Relaxed structures from a DFT study of cyclo[C(CH3)(SiCl2)CHCHCHCH] adsorbed on Sc/Si-terminated ScSi(010) (axes c < a < b)

They can include metastable forms and reference structures, such as a clean host or a free molecule. Learned potentials proposed many of the starting structures, and made any amorphous part.

A slab (C6Cl2H7Sc32Si33), relaxed in rev-vdW-DF2 with the first 32 atoms held:
80
Lattice="10.8048 0 0 -0.896 10.7675 0 0 0 27.5" pbc="T T F"
Sc 0.619 0.673 6
Sc 6.022 0.673 6
Sc 3.096 3.365 6
Sc 8.499 3.365 6
Sc 0.171 6.057 6
Sc 5.574 6.057 6
Sc 2.648 8.749 6
Sc 8.051 8.749 6
Si 3.321 0.673 6.562
Si 8.723 0.673 6.562
Si 0.395 3.365 6.562
Si 5.798 3.365 6.562
Si 2.873 6.057 6.562
Si 8.275 6.057 6.562
Si -0.053 8.749 6.562
Si 5.35 8.749 6.562
Si 4.559 2.019 8.182
Si 9.961 2.019 8.182
Si 1.634 4.711 8.182
Si 7.036 4.711 8.182
Si 4.111 7.403 8.182
Si 9.514 7.403 8.182
Si 1.186 10.095 8.182
Si 6.588 10.095 8.182
Sc 1.858 2.019 8.744
Sc 7.26 2.019 8.744
Sc 4.335 4.711 8.744
Sc 9.738 4.711 8.744
Sc 1.41 7.403 8.744
Sc 6.812 7.403 8.744
Sc 3.887 10.095 8.744
Sc 9.289 10.095 8.744
Sc 4.559 2.011 10.943
Sc 9.959 2.021 10.938
Sc 1.631 4.714 10.941
Sc 7.043 4.705 10.923
Sc 4.108 7.406 10.935
Sc 1.18 10.096 10.936
Sc 9.519 7.405 10.95
Sc 6.582 10.101 10.953
Si 1.86 2.027 11.494
Si 7.253 2.021 11.526
Si 4.326 4.691 11.464
Si 9.741 4.712 11.513
Si 1.413 7.399 11.506
Si 6.824 7.416 11.472
Si 3.891 10.098 11.512
Si 9.28 10.095 11.502
Si 5.588 6.021 12.976
Si 3.097 3.386 13.147
Si 2.621 8.773 13.118
Si 0.612 0.679 13.157
Si 6.015 0.666 13.185
Si 8.506 3.364 13.152
Si 0.194 6.061 13.178
Si 8.036 8.758 13.171
Sc 3.306 0.689 13.588
Sc 8.722 0.671 13.594
Sc 0.406 3.366 13.586
Sc 8.232 6.074 13.623
Sc -0.064 8.756 13.586
Sc 5.795 3.407 13.708
Sc 2.957 6.104 13.663
Sc 5.322 8.67 13.673
Si 6.572 6.181 15.791
Cl 4.456 7.231 15.798
Cl 5.659 4.079 16.227
H 8.087 8.587 16.869
H 9.069 5.913 17.115
C 7.298 8.15 17.482
C 7.09 6.688 17.655
C 8.327 5.824 17.927
H 8.059 4.762 18.027
C 6.352 8.821 18.208
H 6.226 9.903 18.252
C 5.967 6.601 18.607
H 8.81 6.152 18.861
C 5.53 7.86 18.91
H 5.553 5.66 18.968
H 4.684 8.11 19.549

A slab (C6Cl2H7Sc32Si33), relaxed in rev-vdW-DF2 with the first 32 atoms held:
80
Lattice="10.8048 0 0 -0.896 10.7675 0 0 0 27.5" pbc="T T F"
Sc 0.619 0.673 6
Sc 6.022 0.673 6
Sc 3.096 3.365 6
Sc 8.499 3.365 6
Sc 0.171 6.057 6
Sc 5.574 6.057 6
Sc 2.648 8.749 6
Sc 8.051 8.749 6
Si 3.321 0.673 6.562
Si 8.723 0.673 6.562
Si 0.395 3.365 6.562
Si 5.798 3.365 6.562
Si 2.873 6.057 6.562
Si 8.275 6.057 6.562
Si -0.053 8.749 6.562
Si 5.35 8.749 6.562
Si 4.559 2.019 8.182
Si 9.961 2.019 8.182
Si 1.634 4.711 8.182
Si 7.036 4.711 8.182
Si 4.111 7.403 8.182
Si 9.514 7.403 8.182
Si 1.186 10.095 8.182
Si 6.588 10.095 8.182
Sc 1.858 2.019 8.744
Sc 7.26 2.019 8.744
Sc 4.335 4.711 8.744
Sc 9.738 4.711 8.744
Sc 1.41 7.403 8.744
Sc 6.812 7.403 8.744
Sc 3.887 10.095 8.744
Sc 9.289 10.095 8.744
Sc 9.969 2.015 10.931
Sc 7.048 4.699 10.933
Sc 4.103 7.405 10.941
Sc 9.51 7.392 10.947
Sc 1.173 10.107 10.921
Sc 6.576 10.084 10.941
Sc 4.57 2.029 10.952
Sc 1.642 4.726 10.957
Si 1.87 2.041 11.504
Si 7.267 2.01 11.514
Si 4.333 4.707 11.495
Si 9.748 4.71 11.523
Si 1.398 7.403 11.499
Si 6.817 7.401 11.49
Si 3.885 10.102 11.489
Si 9.273 10.082 11.492
Si 5.613 6.024 13.027
Si 0.613 0.679 13.15
Si 8.02 8.739 13.146
Si 2.593 8.8 13.065
Si 6.015 0.634 13.15
Si 8.517 3.349 13.153
Si 3.104 3.403 13.177
Si 0.195 6.065 13.181
Sc 8.726 0.648 13.575
Sc 3.31 0.691 13.58
Sc 0.412 3.365 13.593
Sc -0.074 8.762 13.585
Sc 5.834 3.384 13.685
Sc 8.238 6.013 13.71
Sc 5.256 8.65 13.735
Sc 2.975 6.168 13.752
H 7.165 1.717 15.688
Cl 4.119 7.477 15.741
Si 6.365 4.734 15.967
Cl 7.825 6.474 16.207
C 6.755 2.293 16.518
H 4.737 1.41 16.761
C 5.489 2.127 17.09
H 8.48 3.608 17.147
C 7.414 3.387 17.195
C 5.347 3.053 18.149
C 6.519 3.824 18.248
H 4.454 3.199 18.753
H 7.501 5.629 18.908
C 6.835 4.845 19.293
H 5.922 5.323 19.675
H 7.347 4.37 20.146

A slab (C6Cl2H7Sc32Si33), relaxed in rev-vdW-DF2 with the first 32 atoms held:
80
Lattice="10.8048 0 0 -0.896 10.7675 0 0 0 27.5" pbc="T T F"
Sc 0.619 0.673 6
Sc 6.022 0.673 6
Sc 3.096 3.365 6
Sc 8.499 3.365 6
Sc 0.171 6.057 6
Sc 5.574 6.057 6
Sc 2.648 8.749 6
Sc 8.051 8.749 6
Si 3.321 0.673 6.562
Si 8.723 0.673 6.562
Si 0.395 3.365 6.562
Si 5.798 3.365 6.562
Si 2.873 6.057 6.562
Si 8.275 6.057 6.562
Si -0.053 8.749 6.562
Si 5.35 8.749 6.562
Si 4.559 2.019 8.182
Si 9.961 2.019 8.182
Si 1.634 4.711 8.182
Si 7.036 4.711 8.182
Si 4.111 7.403 8.182
Si 9.514 7.403 8.182
Si 1.186 10.095 8.182
Si 6.588 10.095 8.182
Sc 1.858 2.019 8.744
Sc 7.26 2.019 8.744
Sc 4.335 4.711 8.744
Sc 9.738 4.711 8.744
Sc 1.41 7.403 8.744
Sc 6.812 7.403 8.744
Sc 3.887 10.095 8.744
Sc 9.289 10.095 8.744
Sc 9.955 2.021 10.936
Sc 1.633 4.703 10.943
Sc 7.033 4.713 10.938
Sc 4.116 7.397 10.923
Sc 9.51 7.406 10.941
Sc 1.182 10.099 10.935
Sc 4.553 2.026 10.953
Sc 6.593 10.097 10.95
Si 1.861 2.023 11.512
Si 7.251 2.019 11.501
Si 4.327 4.713 11.526
Si 9.739 4.719 11.493
Si 1.4 7.383 11.463
Si 6.815 7.404 11.513
Si 3.898 10.108 11.472
Si 9.291 10.092 11.505
Si 2.662 8.713 12.977
Si 0.591 0.699 13.116
Si 0.172 6.078 13.147
Si 6.006 0.683 13.171
Si 3.089 3.358 13.186
Si 8.491 3.372 13.156
Si 5.579 6.056 13.152
Si 8.072 8.753 13.178
Sc 8.711 0.68 13.586
Sc 0.38 3.381 13.587
Sc 5.796 3.363 13.594
Sc 8.284 6.058 13.587
Sc 5.305 8.766 13.624
Sc 3.292 0.595 13.674
Sc 2.869 6.1 13.709
Sc 0.03 8.797 13.662
Si 3.641 8.878 15.789
Cl 1.514 9.924 15.787
Cl 2.726 6.78 16.229
H 6.072 0.503 16.834
H 6.111 8.581 17.148
C 5.271 0.092 17.449
C 4.143 9.405 17.652
C 5.363 8.528 17.957
C 4.326 0.793 18.149
H 5.075 7.474 18.084
H 4.215 1.877 18.166
C 3.009 9.356 18.594
H 5.845 8.872 18.885
C 2.587 10.628 18.864
H 2.577 8.429 18.97
H 2.633 0.137 19.486

A slab (C6Cl2H7Sc32Si33), relaxed in rev-vdW-DF2 with the first 32 atoms held:
80
Lattice="10.8048 0 0 -0.896 10.7675 0 0 0 27.5" pbc="T T F"
Sc 0.619 0.673 6
Sc 6.022 0.673 6
Sc 3.096 3.365 6
Sc 8.499 3.365 6
Sc 0.171 6.057 6
Sc 5.574 6.057 6
Sc 2.648 8.749 6
Sc 8.051 8.749 6
Si 3.321 0.673 6.562
Si 8.723 0.673 6.562
Si 0.395 3.365 6.562
Si 5.798 3.365 6.562
Si 2.873 6.057 6.562
Si 8.275 6.057 6.562
Si -0.053 8.749 6.562
Si 5.35 8.749 6.562
Si 4.559 2.019 8.182
Si 9.961 2.019 8.182
Si 1.634 4.711 8.182
Si 7.036 4.711 8.182
Si 4.111 7.403 8.182
Si 9.514 7.403 8.182
Si 1.186 10.095 8.182
Si 6.588 10.095 8.182
Sc 1.858 2.019 8.744
Sc 7.26 2.019 8.744
Sc 4.335 4.711 8.744
Sc 9.738 4.711 8.744
Sc 1.41 7.403 8.744
Sc 6.812 7.403 8.744
Sc 3.887 10.095 8.744
Sc 9.289 10.095 8.744
Sc 4.559 2.021 10.942
Sc 9.964 2.016 10.928
Sc 1.64 4.715 10.941
Sc 7.034 4.706 10.939
Sc 4.113 7.402 10.94
Sc 9.513 7.404 10.943
Sc 1.175 10.101 10.926
Sc 6.585 10.088 10.945
Si 1.863 2.033 11.494
Si 7.259 2.011 11.506
Si 4.334 4.708 11.504
Si 9.745 4.707 11.497
Si 1.412 7.402 11.496
Si 6.811 7.402 11.503
Si 3.888 10.095 11.496
Si 9.277 10.092 11.497
Si 0.613 0.679 13.149
Si 8.518 3.351 13.121
Si 5.576 6.046 13.097
Si 2.621 8.775 13.092
Si 6.018 0.655 13.156
Si 3.099 3.377 13.164
Si 0.193 6.061 13.16
Si 8.041 8.75 13.171
Sc 3.307 0.683 13.566
Sc 8.723 0.669 13.586
Sc 0.402 3.365 13.587
Sc 8.263 6.043 13.61
Sc -0.063 8.759 13.572
Sc 5.823 3.366 13.682
Sc 2.922 6.097 13.668
Sc 5.324 8.714 13.68
Si 6.943 5.495 15.933
H 2.255 7.178 15.855
H 3.89 9.318 15.911
C 3.339 7.125 16.019
C 4.217 8.286 16.07
Cl 6.057 3.385 16.233
C 4.064 6.007 16.362
H 3.672 5.001 16.512
C 5.465 7.882 16.477
H 6.307 8.534 16.717
C 5.442 6.415 16.805
Cl 8.458 5.401 17.478
C 5.5 6.227 18.352
H 5.453 5.16 18.612
H 6.431 6.639 18.761
H 4.644 6.743 18.814

A slab (C6Cl2H7Sc32Si33), relaxed in rev-vdW-DF2 with the first 32 atoms held:
80
Lattice="10.8048 0 0 -0.896 10.7675 0 0 0 27.5" pbc="T T F"
Sc 0.619 0.673 6
Sc 6.022 0.673 6
Sc 3.096 3.365 6
Sc 8.499 3.365 6
Sc 0.171 6.057 6
Sc 5.574 6.057 6
Sc 2.648 8.749 6
Sc 8.051 8.749 6
Si 3.321 0.673 6.562
Si 8.723 0.673 6.562
Si 0.395 3.365 6.562
Si 5.798 3.365 6.562
Si 2.873 6.057 6.562
Si 8.275 6.057 6.562
Si -0.053 8.749 6.562
Si 5.35 8.749 6.562
Si 4.559 2.019 8.182
Si 9.961 2.019 8.182
Si 1.634 4.711 8.182
Si 7.036 4.711 8.182
Si 4.111 7.403 8.182
Si 9.514 7.403 8.182
Si 1.186 10.095 8.182
Si 6.588 10.095 8.182
Sc 1.858 2.019 8.744
Sc 7.26 2.019 8.744
Sc 4.335 4.711 8.744
Sc 9.738 4.711 8.744
Sc 1.41 7.403 8.744
Sc 6.812 7.403 8.744
Sc 3.887 10.095 8.744
Sc 9.289 10.095 8.744
Sc 4.566 2.022 10.935
Sc 9.959 2.02 10.93
Sc 1.64 4.724 10.946
Sc 7.047 4.696 10.921
Sc 4.114 7.403 10.945
Sc 9.514 7.404 10.942
Sc 1.175 10.098 10.931
Sc 6.58 10.081 10.956
Si 1.853 2.031 11.503
Si 7.26 1.999 11.503
Si 4.337 4.71 11.486
Si 9.753 4.715 11.498
Si 1.403 7.402 11.493
Si 6.819 7.402 11.496
Si 3.888 10.094 11.504
Si 9.278 10.091 11.518
Si 0.602 0.688 13.146
Si 5.626 6.009 13.061
Si 2.595 8.777 13.056
Si 6.032 0.649 13.179
Si 3.103 3.409 13.156
Si 8.51 3.354 13.153
Si 0.2 6.064 13.162
Si 8.018 8.735 13.182
Sc 3.322 0.7 13.586
Sc 8.719 0.667 13.595
Sc 0.401 3.375 13.592
Sc 5.808 3.351 13.575
Sc 8.29 6.038 13.58
Sc 2.963 6.15 13.726
Sc 5.238 8.648 13.748
Sc -0.055 8.763 13.683
Cl 4.105 7.316 15.745
Si 2.206 10.265 15.94
Cl 0.502 8.87 16.23
H 5.648 0.578 16.669
H 5.193 9.693 17.168
C 4.633 10.592 17.466
H 3.164 1.588 17.702
C 3.174 10.256 17.712
C 3.072 0.546 18.007
H 5.981 0.228 18.386
H 3.271 8.161 18.522
C 2.764 9.124 18.53
C 2.136 0.019 18.894
C 1.611 9.448 19.215
H 1.248 0.535 19.256
H 1.039 8.776 19.853
